Relaxed structures: R-3m TlBiS2(01-12) on P63/mmc WSe2(0001)

3 cells of TlBiS2(01-12) on 10 of WSe2(0001), with [20-2-1] along [5-4-10]; the film is strained by +3.2% and −3.9% in the plane and +0.5% along its normal. The learned potential PET-MAD placed the film on the substrate, for up to three pairs of terminations. DFT then relaxed up to 6 Å on each side of the interface, with the rest of the substrate held and the rest of the film rigid, and the same atoms of each slab alone.

The interface (21 Bi, 42 S, 80 Se, 21 Tl and 40 W atoms), relaxed in r2SCAN+rVV10:
204
Lattice="-1.6497 8.5719 0 -9.8979 -5.7146 0 0 0 64" pbc="T T F"
Se -9.892 -1.912 7.287
Se -6.592 -1.912 7.287
Se -8.242 0.946 7.287
Se -4.942 0.946 7.287
Se -1.643 0.946 7.287
Se -9.892 3.803 7.287
Se -6.592 3.803 7.287
Se -3.293 3.803 7.287
Se -4.942 6.66 7.287
Se -1.643 6.66 7.287
W -9.894 -3.816 8.951
W -8.245 -0.959 8.951
W -4.945 -0.959 8.951
W -9.894 1.898 8.951
W -6.595 1.898 8.951
W -3.296 1.898 8.951
W -8.245 4.755 8.951
W -4.945 4.755 8.951
W -1.646 4.755 8.951
W -3.296 7.613 8.951
Se -9.894 -1.912 10.611
Se -6.595 -1.912 10.611
Se -8.245 0.945 10.611
Se -4.945 0.945 10.611
Se -1.646 0.945 10.611
Se -9.894 3.803 10.611
Se -6.595 3.803 10.611
Se -3.295 3.803 10.611
Se -4.945 6.66 10.611
Se -1.646 6.66 10.611
Se -9.898 -3.81 13.927
Se -6.599 -3.81 13.927
Se -8.248 -0.952 13.927
Se -4.949 -0.952 13.927
Se -1.65 -0.952 13.927
Se -9.898 1.905 13.927
Se -6.599 1.905 13.927
Se -3.299 1.905 13.927
Se -4.949 4.762 13.927
Se -1.65 4.762 13.927
W -8.248 -4.762 15.593
W -9.898 -1.905 15.593
W -6.599 -1.905 15.593
W -3.299 -1.905 15.593
W -8.248 0.952 15.593
W -4.949 0.952 15.593
W -1.65 0.952 15.593
W -6.599 3.81 15.593
W -3.299 3.81 15.593
W -1.65 6.667 15.593
Se -9.898 -3.81 17.26
Se -6.599 -3.81 17.26
Se -8.248 -0.952 17.26
Se -4.949 -0.952 17.26
Se -1.65 -0.952 17.26
Se -9.898 1.905 17.26
Se -6.599 1.905 17.26
Se -3.299 1.905 17.26
Se -4.949 4.762 17.26
Se -1.65 4.762 17.26
Se -8.248 -4.762 20.469
Se -9.898 -1.905 20.469
Se -6.599 -1.905 20.469
Se -3.299 -1.905 20.469
Se -8.248 0.952 20.469
Se -4.949 0.952 20.469
Se -1.65 0.952 20.469
Se -6.599 3.81 20.469
Se -3.299 3.81 20.469
Se -1.65 6.667 20.469
W -9.898 -3.81 22.135
W -6.599 -3.81 22.135
W -8.248 -0.952 22.135
W -4.949 -0.952 22.135
W -1.65 -0.952 22.135
W -9.898 1.905 22.135
W -6.599 1.905 22.135
W -3.299 1.905 22.135
W -4.949 4.762 22.135
W -1.65 4.762 22.135
Se -8.248 -4.762 23.801
Se -9.898 -1.905 23.801
Se -6.599 -1.905 23.801
Se -3.299 -1.905 23.801
Se -8.248 0.952 23.801
Se -4.949 0.952 23.801
Se -1.65 0.952 23.801
Se -6.599 3.81 23.801
Se -3.299 3.81 23.801
Se -1.65 6.667 23.801
Se -9.924 -3.806 27.09
Se -6.628 -3.811 27.088
Se -8.28 -0.956 27.095
Se -4.984 -0.96 27.079
Se -1.674 -0.949 27.081
Se -9.926 1.912 27.092
Se -6.636 1.904 27.077
Se -3.33 1.906 27.073
Se -4.973 4.763 27.076
Se -1.671 4.766 27.087
W -3.326 -1.901 28.741
W -4.985 0.949 28.735
W -1.685 0.955 28.746
W -6.62 3.807 28.747
W -3.325 3.809 28.744
W -8.276 -4.758 28.762
W -9.929 -1.905 28.762
W -6.627 -1.909 28.756
W -8.28 0.953 28.754
W -1.678 6.674 28.753
Se -9.94 -3.813 30.417
Se -6.608 -3.815 30.415
Se -8.276 -0.953 30.427
Se -4.974 -0.95 30.416
Se -1.682 -0.947 30.419
Se -9.926 1.908 30.43
Se -6.625 1.9 30.412
Se -3.348 1.898 30.399
Se -4.964 4.772 30.398
Se -1.683 4.773 30.416
S -8.204 -3.775 33.385
S -2.126 2.92 33.39
S -6.035 3.834 33.389
Tl -7.621 -1.315 34.539
Tl -1.563 5.375 34.546
Tl -5.425 6.297 34.514
Bi -0.486 1.344 34.789
Bi -4.331 2.295 34.792
Bi -8.197 3.228 34.797
S -6.038 -3.323 36.424
S -9.883 -2.36 36.433
S -3.839 4.313 36.417
S -2.741 0.643 36.574
S -6.571 1.59 36.572
S -10.444 2.54 36.593
Tl -5.13 -0.572 38.126
Tl -8.976 0.386 38.13
Tl -2.937 7.054 38.129
Bi -8.218 -3.983 38.219
Bi -2.168 2.682 38.221
Bi -6.018 3.635 38.22
S -0.502 1.158 39.849
S -4.352 2.111 39.849
S -8.201 3.063 39.849
S -7.589 -1.74 39.96
S -1.54 4.927 39.96
S -5.389 5.879 39.96
Bi -5.953 -3.325 41.604
Bi -9.802 -2.372 41.604
Tl -2.928 0.009 41.603
Tl -6.777 0.962 41.603
Tl -10.626 1.914 41.603
Bi -3.753 4.295 41.604
S -8.166 -3.959 43.246
S -2.117 2.708 43.246
S -5.966 3.661 43.246
S -5.354 -1.142 43.357
S -9.204 -0.19 43.357
S -3.155 6.477 43.357
Bi -7.567 -1.774 45.001
Tl -0.693 0.607 44.999
Tl -4.542 1.56 44.999
Tl -8.392 2.512 44.999
Bi -1.518 4.893 45.001
Bi -5.368 5.845 45.001
S -5.931 -3.361 46.643
S -9.78 -2.408 46.643
S -3.732 4.259 46.643
S -3.12 -0.544 46.754
S -6.969 0.408 46.754
S -10.818 1.36 46.754
Tl -8.357 -4.51 48.396
Bi -5.332 -1.177 48.398
Bi -9.182 -0.224 48.398
Tl -2.308 2.158 48.396
Tl -6.157 3.11 48.396
Bi -3.133 6.443 48.398
S -7.546 -1.81 50.04
S -1.497 4.856 50.04
S -5.346 5.809 50.04
S -0.885 0.053 50.151
S -4.734 1.006 50.151
S -8.584 1.958 50.151
Bi -3.059 -0.488 51.793
Bi -6.908 0.465 51.793
Bi -10.757 1.417 51.793
Tl -10.006 -2.995 51.872
Tl -3.957 3.672 51.872
Tl -7.807 4.625 51.872
S -2.498 1.53 53.443
S -6.348 2.483 53.443
S -10.197 3.435 53.443
S -5.247 -1.19 53.578
S -9.096 -0.238 53.578
S -3.047 6.429 53.578
Bi -0.905 -0.161 55.251
Bi -4.754 0.791 55.251
Bi -8.603 1.743 55.251
Tl -7.528 -2.211 55.42
Tl -1.48 4.456 55.42
Tl -5.329 5.409 55.42
S -3.068 -0.689 56.716
S -6.918 0.263 56.716
S -10.767 1.216 56.716

The strained slab of R-3m TlBiS2(01-12) alone (21 Bi, 42 S and 21 Tl atoms), relaxed in r2SCAN+rVV10:
84
Lattice="-1.6497 8.5719 0 -9.8979 -5.7146 0 0 0 38.4" pbc="T T F"
S -8.195 -3.745 7.514
S -2.147 2.921 7.514
S -5.997 3.873 7.514
Tl -7.612 -1.363 8.876
Bi -0.475 1.391 8.935
Bi -4.325 2.343 8.934
Bi -8.174 3.296 8.935
Tl -1.566 5.303 8.877
Tl -5.414 6.254 8.877
S -6.035 -3.297 10.62
S -9.882 -2.345 10.62
S -3.834 4.321 10.62
S -2.726 0.66 10.753
S -6.575 1.612 10.753
S -10.424 2.564 10.754
Tl -5.118 -0.548 12.308
Tl -8.967 0.405 12.308
Tl -2.919 7.071 12.307
Bi -8.218 -3.998 12.417
Bi -2.168 2.669 12.416
Bi -6.019 3.621 12.416
S -0.497 1.167 14.047
S -4.346 2.12 14.047
S -8.196 3.072 14.047
S -7.584 -1.731 14.158
S -1.535 4.936 14.158
S -5.384 5.889 14.158
Bi -5.947 -3.316 15.802
Bi -9.797 -2.363 15.802
Tl -2.923 0.019 15.8
Tl -6.772 0.971 15.8
Tl -10.621 1.924 15.8
Bi -3.748 4.304 15.802
S -8.161 -3.949 17.444
S -2.112 2.718 17.444
S -5.961 3.67 17.444
S -5.349 -1.133 17.555
S -9.198 -0.181 17.555
S -3.15 6.486 17.555
Bi -7.562 -1.765 19.199
Tl -0.688 0.616 19.197
Tl -4.537 1.569 19.197
Tl -8.386 2.521 19.197
Bi -1.513 4.902 19.199
Bi -5.362 5.854 19.199
S -5.926 -3.352 20.841
S -9.775 -2.399 20.841
S -3.726 4.268 20.841
S -3.115 -0.535 20.952
S -6.964 0.417 20.952
S -10.813 1.37 20.952
Tl -8.351 -4.5 22.594
Bi -5.327 -1.168 22.596
Bi -9.177 -0.215 22.596
Tl -2.303 2.167 22.594
Tl -6.152 3.119 22.594
Bi -3.128 6.452 22.596
S -7.54 -1.801 24.238
S -1.492 4.866 24.238
S -5.341 5.818 24.238
S -0.88 0.063 24.349
S -4.729 1.015 24.349
S -8.578 1.967 24.349
Bi -3.054 -0.479 25.991
Bi -6.903 0.474 25.991
Bi -10.752 1.426 25.991
Tl -10.001 -2.986 26.07
Tl -3.952 3.681 26.07
Tl -7.801 4.634 26.07
S -2.493 1.54 27.641
S -6.343 2.492 27.641
S -10.192 3.445 27.641
S -5.242 -1.181 27.776
S -9.091 -0.228 27.776
S -3.042 6.439 27.776
Bi -0.9 -0.152 29.449
Bi -4.749 0.8 29.449
Bi -8.598 1.753 29.449
Tl -7.523 -2.201 29.618
Tl -1.475 4.466 29.618
Tl -5.324 5.418 29.618
S -3.063 -0.68 30.914
S -6.912 0.272 30.914
S -10.762 1.225 30.914
